Relaxed surfaces of SrPtGe3 (I4mm)

Miller indices refer to the conventional cell with roughly a = 4.5 Å, c = 10.1 Å. A slab's termination, or an adsorbate's site, needn't be the most stable one. Unless it was free, the lattice is the bulk crystal's, which may come from another functional.

A (100) slab (12 Ge, 4 Pt and 4 Sr atoms), relaxed in r2SCAN:
20
Lattice="4.5038 0 0 0 10.1521 0 0 0 22.1557" pbc="T T F"
Ge 2.252 7.596 7.535
Ge 2.252 2.599 7.673
Ge 0 6.102 7.67
Sr 0 0.004 7.766
Pt 0 3.657 7.947
Ge 2.252 0.974 9.927
Ge 0 7.493 9.893
Pt 2.252 8.622 9.885
Ge 0 2.419 10.031
Sr 2.252 5.052 9.977
Ge 2.252 7.495 12.125
Ge 0 6.05 12.229
Sr 0 10.128 12.179
Ge 2.252 2.417 12.263
Pt 0 3.546 12.271
Pt 2.252 8.733 14.208
Sr 2.252 5.08 14.389
Ge 2.252 1.026 14.486
Ge 0 7.675 14.482
Ge 0 2.52 14.621

A (100) slab with H added as an adsorbate (24 Ge, 1 H, 8 Pt and 8 Sr atoms), relaxed in r2SCAN with the first 20 atoms held:
41
Lattice="9.0076 0 0 0 10.1521 0 0 0 22.1557" pbc="T T F"
Ge 2.252 7.596 6.285
Ge 6.756 7.596 6.285
Ge 2.252 2.599 6.423
Ge 6.756 2.599 6.423
Ge 0 6.102 6.42
Ge 4.504 6.102 6.42
Sr 0 0.004 6.516
Sr 4.504 0.004 6.516
Pt 0 3.657 6.697
Pt 4.504 3.657 6.697
Ge 0 7.493 8.643
Ge 4.504 7.493 8.643
Pt 2.252 8.622 8.635
Pt 6.756 8.622 8.635
Ge 2.252 0.974 8.677
Ge 6.756 0.974 8.677
Sr 2.252 5.052 8.727
Sr 6.756 5.052 8.727
Ge 0 2.419 8.781
Ge 4.504 2.419 8.781
Ge 2.242 7.498 10.877
Ge 6.766 7.498 10.877
Sr 0 10.117 10.916
Sr 4.504 10.126 10.917
Ge 2.262 2.439 11.016
Ge 6.746 2.439 11.016
Pt 0 3.537 11.026
Pt 4.504 3.553 11.013
Ge 0 6.04 11.009
Ge 4.504 6.061 10.997
Pt 2.254 8.754 12.948
Pt 6.754 8.754 12.948
Sr 2.255 5.117 13.144
Sr 6.753 5.117 13.144
Ge 0 7.663 13.233
Ge 4.504 7.677 13.246
Ge 2.36 1.036 13.256
Ge 6.648 1.036 13.256
Ge 0 2.379 13.281
Ge 4.504 2.585 13.401
H 0 3.553 14.399

A (100) slab with H added as an adsorbate (24 Ge, 1 H, 8 Pt and 8 Sr atoms), relaxed in r2SCAN with the first 20 atoms held:
41
Lattice="9.0076 0 0 0 10.1521 0 0 0 22.1557" pbc="T T F"
Ge 2.252 7.596 6.285
Ge 6.756 7.596 6.285
Ge 2.252 2.599 6.423
Ge 6.756 2.599 6.423
Ge 0 6.102 6.42
Ge 4.504 6.102 6.42
Sr 0 0.004 6.516
Sr 4.504 0.004 6.516
Pt 0 3.657 6.697
Pt 4.504 3.657 6.697
Ge 0 7.493 8.643
Ge 4.504 7.493 8.643
Pt 2.252 8.622 8.635
Pt 6.756 8.622 8.635
Ge 2.252 0.974 8.677
Ge 6.756 0.974 8.677
Sr 2.252 5.052 8.727
Sr 6.756 5.052 8.727
Ge 0 2.419 8.781
Ge 4.504 2.419 8.781
Sr 0 0.003 10.938
Sr 4.504 0.013 10.93
Ge 0 6.045 10.852
Ge 2.222 7.535 10.915
Ge 6.785 7.535 10.915
Ge 2.256 2.459 11.012
Ge 6.751 2.459 11.012
Pt 0 3.565 11.002
Pt 4.504 3.572 11.006
Ge 4.504 6.074 11.001
Pt 2.272 8.765 13.005
Pt 6.736 8.765 13.005
Sr 2.212 5.144 13.138
Sr 6.795 5.144 13.138
Ge 2.281 1.081 13.225
Ge 6.727 1.081 13.225
Ge 4.504 7.72 13.228
Ge 0 2.566 13.366
Ge 4.504 2.591 13.388
Ge 0 8.05 13.569
H 0 6.385 13.759

A (100) slab with CO added as an adsorbate (1 C, 24 Ge, 1 O, 8 Pt and 8 Sr atoms), relaxed in r2SCAN with the first 20 atoms held:
42
Lattice="9.0076 0 0 0 10.1521 0 0 0 22.1557" pbc="T T F"
Ge 2.252 7.596 6.285
Ge 6.756 7.596 6.285
Ge 2.252 2.599 6.423
Ge 6.756 2.599 6.423
Ge 0 6.102 6.42
Ge 4.504 6.102 6.42
Sr 0 0.004 6.516
Sr 4.504 0.004 6.516
Pt 0 3.657 6.697
Pt 4.504 3.657 6.697
Ge 0 7.493 8.643
Ge 4.504 7.493 8.643
Pt 2.252 8.622 8.635
Pt 6.756 8.622 8.635
Ge 2.252 0.974 8.677
Ge 6.756 0.974 8.677
Sr 2.252 5.052 8.727
Sr 6.756 5.052 8.727
Ge 0 2.419 8.781
Ge 4.504 2.419 8.781
Ge 2.252 2.481 10.892
Ge 6.756 7.505 10.872
Sr 4.509 10.137 10.935
Sr 9.003 10.137 10.935
Ge 6.756 2.43 11.002
Pt 4.506 3.553 11.014
Pt 9.006 3.553 11.014
Ge 4.51 6.056 10.961
Ge 9.002 6.056 10.961
Ge 2.252 7.564 10.953
Pt 6.756 8.746 12.957
Ge 2.252 1.131 13.069
Sr 6.756 5.036 13.134
Sr 2.252 5.058 13.128
Ge 6.756 1.031 13.216
Ge 4.584 7.567 13.155
Ge 8.928 7.567 13.155
Pt 2.253 8.686 13.186
Ge 4.508 2.542 13.382
Ge 9.005 2.542 13.382
C 2.252 8.975 15.054
O 2.249 9.127 16.191
